Relaxed structures: I41/amd Sn(110) on P6/mmm NbAu2(10-10)

6 cells of Sn(110) on 6 of NbAu2(10-10), with [1-10] along [0001]; the film is strained by −0.7% and −2.7% in the plane and +1.3% along its normal. The learned potential PET-MAD placed the film on the substrate, for up to three pairs of terminations. DFT then relaxed up to 6 Å on each side of the interface, with the rest of the substrate held and the rest of the film rigid, and the same atoms of each slab alone.

The interface (Au36Nb18Sn36), relaxed in r2SCAN+rVV10:
90
Lattice="8.2005 0 0 0 9.3007 0 0 0 38.4" pbc="T T F"
Au 1.377 0.001 7.577
Au 4.111 0.001 7.577
Au 6.844 0.001 7.577
Au 1.377 4.651 7.577
Au 4.111 4.651 7.577
Au 6.844 4.651 7.577
Au 1.371 2.325 8.939
Au 4.105 2.325 8.939
Au 6.838 2.325 8.939
Au 1.371 6.975 8.939
Au 4.105 6.975 8.939
Au 6.838 6.975 8.939
Nb 0.005 0.005 10.223
Nb 2.738 0.005 10.223
Nb 5.472 0.005 10.223
Nb 0.005 4.655 10.223
Nb 2.738 4.655 10.223
Nb 5.472 4.655 10.223
Au 1.366 2.326 11.614
Au 4.099 2.326 11.614
Au 6.833 2.326 11.614
Au 1.366 6.976 11.614
Au 4.099 6.976 11.614
Au 6.833 6.976 11.614
Au 1.367 0 12.903
Au 4.1 0 12.903
Au 6.834 0 12.903
Au 1.367 4.65 12.903
Au 4.1 4.65 12.903
Au 6.834 4.65 12.903
Nb 0.002 2.323 14.29
Nb 2.74 2.319 14.273
Nb 5.465 2.318 14.293
Nb 2.745 6.969 14.278
Nb 5.47 6.973 14.313
Nb 8.196 6.967 14.294
Au 4.102 0.048 15.602
Au 6.821 0.008 15.576
Au 4.107 4.586 15.596
Au 6.828 4.627 15.578
Au 1.381 4.691 15.556
Au 1.379 9.237 15.552
Au 1.421 2.312 16.892
Au 4.102 6.965 16.941
Au 6.837 2.318 17.135
Au 1.365 6.962 17.142
Au 6.823 6.963 17.085
Au 4.13 2.317 17.21
Nb 0.008 0.005 18.005
Nb 0.015 4.614 18.029
Nb 2.733 4.675 18.203
Nb 5.477 4.694 18.216
Nb 2.719 9.247 18.201
Nb 5.481 9.256 18.232
Sn 0.996 2.299 19.653
Sn 4.109 7.05 19.797
Sn 3.779 0.952 20.606
Sn 7.49 5.228 20.614
Sn 7.554 8.732 20.606
Sn 3.803 3.977 20.691
Sn 1.874 8.315 22.248
Sn 1.724 5.277 22.417
Sn 5.767 6.852 22.439
Sn 5.865 0.659 22.626
Sn 1.645 2.152 22.636
Sn 5.938 3.649 22.645
Sn 3.824 2.572 24.641
Sn 3.848 5.641 24.599
Sn 7.976 7.328 24.572
Sn 3.817 8.74 24.615
Sn 7.973 1.041 24.706
Sn 8.022 4.267 24.686
Sn 1.873 0.518 26.694
Sn 5.973 2.068 26.694
Sn 1.873 3.618 26.694
Sn 5.973 5.168 26.694
Sn 1.873 6.718 26.694
Sn 5.973 8.268 26.694
Sn 3.927 1.269 28.842
Sn 8.027 2.819 28.842
Sn 3.927 4.369 28.842
Sn 8.027 5.919 28.842
Sn 3.927 7.469 28.842
Sn 8.027 9.019 28.842
Sn 5.989 0.531 30.854
Sn 1.889 2.082 30.854
Sn 5.989 3.632 30.854
Sn 1.889 5.182 30.854
Sn 5.989 6.732 30.854
Sn 1.889 8.282 30.854

The strained slab of I41/amd Sn(110) alone (Sn36), relaxed in r2SCAN+rVV10:
36
Lattice="8.2005 0 0 0 9.3007 0 0 0 24" pbc="T T F"
Sn 0.211 0.36 6.78
Sn 4.314 1.908 6.777
Sn 0.213 3.462 6.778
Sn 4.309 5.01 6.781
Sn 0.206 6.561 6.783
Sn 4.308 8.108 6.782
Sn 6.217 0.391 8.777
Sn 2.119 1.943 8.774
Sn 6.219 3.492 8.775
Sn 2.116 5.043 8.778
Sn 6.213 6.592 8.781
Sn 2.114 8.143 8.78
Sn 4.068 0.234 10.98
Sn 8.168 1.786 10.979
Sn 4.067 3.333 10.979
Sn 8.167 4.885 10.979
Sn 4.067 6.434 10.98
Sn 8.168 7.986 10.98
Sn 1.916 0.51 13.029
Sn 6.017 2.06 13.029
Sn 1.916 3.61 13.029
Sn 6.017 5.16 13.029
Sn 1.916 6.71 13.029
Sn 6.017 8.26 13.029
Sn 3.97 1.26 15.177
Sn 8.071 2.811 15.177
Sn 3.97 4.361 15.177
Sn 8.071 5.911 15.177
Sn 3.97 7.461 15.177
Sn 8.071 9.011 15.177
Sn 6.033 0.523 17.19
Sn 1.933 2.073 17.19
Sn 6.033 3.624 17.19
Sn 1.933 5.174 17.19
Sn 6.033 6.724 17.19
Sn 1.933 8.274 17.19

The interface (Au36Nb18Sn36), relaxed in r2SCAN+rVV10:
90
Lattice="8.2005 0 0 0 9.3007 0 0 0 38.4" pbc="T T F"
Au 1.371 2.32 7.686
Au 4.104 2.32 7.686
Au 6.838 2.32 7.686
Au 1.371 6.971 7.686
Au 4.104 6.971 7.686
Au 6.838 6.971 7.686
Nb 0.001 4.649 9.059
Nb 2.734 4.649 9.059
Nb 5.468 4.649 9.059
Nb 0.001 9.3 9.059
Nb 2.734 9.3 9.059
Nb 5.468 9.3 9.059
Au 1.37 2.323 10.401
Au 4.104 2.323 10.401
Au 6.837 2.323 10.401
Au 1.37 6.974 10.401
Au 4.104 6.974 10.401
Au 6.837 6.974 10.401
Au 1.367 4.649 11.72
Au 4.101 4.649 11.72
Au 6.834 4.649 11.72
Au 1.367 9.299 11.72
Au 4.101 9.299 11.72
Au 6.834 9.299 11.72
Nb 0 2.325 13.056
Nb 2.733 2.325 13.056
Nb 5.467 2.325 13.056
Nb 0 6.976 13.056
Nb 2.733 6.976 13.056
Nb 5.467 6.976 13.056
Au 1.377 4.727 14.409
Au 4.106 4.662 14.378
Au 6.84 4.724 14.416
Au 1.357 9.218 14.415
Au 6.82 9.232 14.415
Au 4.089 9.278 14.382
Au 1.376 2.325 15.676
Au 4.102 2.317 15.669
Au 6.838 2.331 15.718
Au 4.09 6.971 15.719
Au 1.35 6.966 16.018
Au 6.834 6.979 16.01
Nb 8.179 0.132 16.978
Nb 0.031 4.547 16.989
Nb 5.484 4.579 17.005
Nb 2.704 9.283 17.048
Nb 5.429 0.085 17.05
Nb 2.778 4.598 17.051
Au 1.347 2.339 18.412
Au 4.088 2.296 18.36
Au 4.211 6.937 18.372
Au 6.817 2.346 18.534
Sn 6.898 7.924 19.089
Sn 1.394 5.928 19.204
Au 6.921 5.16 19.439
Au 1.277 8.853 19.509
Sn 4.021 0.014 19.822
Sn 4.236 4.544 19.822
Sn 1.145 2.205 21.074
Sn 6.377 2.333 21.519
Sn 5.252 7.038 21.724
Sn 2.041 7.062 21.86
Sn 7.709 8.933 22.096
Sn 7.591 5.036 22.317
Sn 3.405 0.85 22.633
Sn 3.138 4.107 22.57
Sn 5.373 5.051 24.412
Sn 1.179 0.039 24.573
Sn 5.457 1.997 24.561
Sn 1.145 6.223 24.629
Sn 5.357 8.126 24.612
Sn 1.148 3.076 24.666
Sn 7.39 1.046 26.634
Sn 3.29 2.596 26.634
Sn 7.39 4.146 26.634
Sn 3.29 5.696 26.634
Sn 7.39 7.246 26.634
Sn 3.29 8.796 26.634
Sn 5.344 0.246 28.783
Sn 1.244 1.796 28.783
Sn 5.344 3.346 28.783
Sn 1.244 4.897 28.783
Sn 5.344 6.447 28.783
Sn 1.244 7.997 28.783
Sn 3.306 1.059 30.795
Sn 7.407 2.609 30.795
Sn 3.306 4.16 30.795
Sn 7.407 5.71 30.795
Sn 3.306 7.26 30.795
Sn 7.407 8.81 30.795

The interface (Au36Nb18Sn36), relaxed in r2SCAN+rVV10:
90
Lattice="8.2005 0 0 0 9.3007 0 0 0 38.4" pbc="T T F"
Nb 0.002 2.332 7.695
Nb 2.736 2.332 7.695
Nb 5.469 2.332 7.695
Nb 0.002 6.982 7.695
Nb 2.736 6.982 7.695
Nb 5.469 6.982 7.695
Au 1.365 0.006 8.487
Au 4.099 0.006 8.487
Au 6.832 0.006 8.487
Au 1.365 4.657 8.487
Au 4.099 4.657 8.487
Au 6.832 4.657 8.487
Au 1.37 2.33 10.128
Au 4.103 2.33 10.128
Au 6.837 2.33 10.128
Au 1.37 6.98 10.128
Au 4.103 6.98 10.128
Au 6.837 6.98 10.128
Nb 0.001 0.002 11.432
Nb 2.734 0.002 11.432
Nb 5.468 0.002 11.432
Nb 0.001 4.652 11.432
Nb 2.734 4.652 11.432
Nb 5.468 4.652 11.432
Au 1.367 2.325 12.777
Au 4.1 2.325 12.777
Au 6.834 2.325 12.777
Au 1.367 6.976 12.777
Au 4.1 6.976 12.777
Au 6.834 6.976 12.777
Au 1.363 0 14.093
Au 4.094 0.001 14.062
Au 6.832 0 14.091
Au 4.098 4.65 14.083
Au 6.83 4.65 14.116
Au 1.366 4.651 14.083
Nb 0.01 2.324 15.503
Nb 2.725 2.334 15.505
Nb 5.459 2.335 15.506
Nb 0.008 6.975 15.501
Nb 2.725 6.976 15.501
Nb 5.448 6.962 15.496
Au 4.082 9.296 16.708
Au 6.825 0.006 16.756
Au 4.094 4.647 16.774
Au 1.367 4.65 16.752
Au 6.823 4.658 16.807
Au 1.358 9.3 16.787
Au 4.072 2.302 18.128
Au 4.061 6.989 18.132
Au 1.367 2.331 18.185
Au 6.811 2.314 18.23
Au 1.355 6.97 18.178
Au 6.801 7.003 18.232
Sn 0.052 4.669 19.426
Sn 5.261 9.287 19.35
Sn 0.127 7.883 20.446
Sn 0.077 1.497 20.481
Sn 4.025 3.098 20.631
Sn 4.085 6.091 20.607
Sn 6.594 5.944 22.118
Sn 1.881 4.555 22.28
Sn 2.276 1.397 22.447
Sn 6.375 2.854 22.359
Sn 2.299 7.622 22.412
Sn 6.153 9.087 22.438
Sn 4.253 4.814 24.404
Sn 0.199 0.129 24.462
Sn 4.384 1.742 24.542
Sn 0.257 3.192 24.54
Sn 0.269 6.369 24.498
Sn 4.34 7.849 24.593
Sn 6.476 1.302 26.561
Sn 2.376 2.852 26.561
Sn 6.476 4.402 26.561
Sn 2.376 5.952 26.561
Sn 6.476 7.502 26.561
Sn 2.376 9.052 26.561
Sn 4.43 0.502 28.71
Sn 0.33 2.052 28.71
Sn 4.43 3.602 28.71
Sn 0.33 5.153 28.71
Sn 4.43 6.703 28.71
Sn 0.33 8.253 28.71
Sn 2.392 1.315 30.722
Sn 6.492 2.865 30.722
Sn 2.392 4.415 30.722
Sn 6.492 5.966 30.722
Sn 2.392 7.516 30.722
Sn 6.492 9.066 30.722
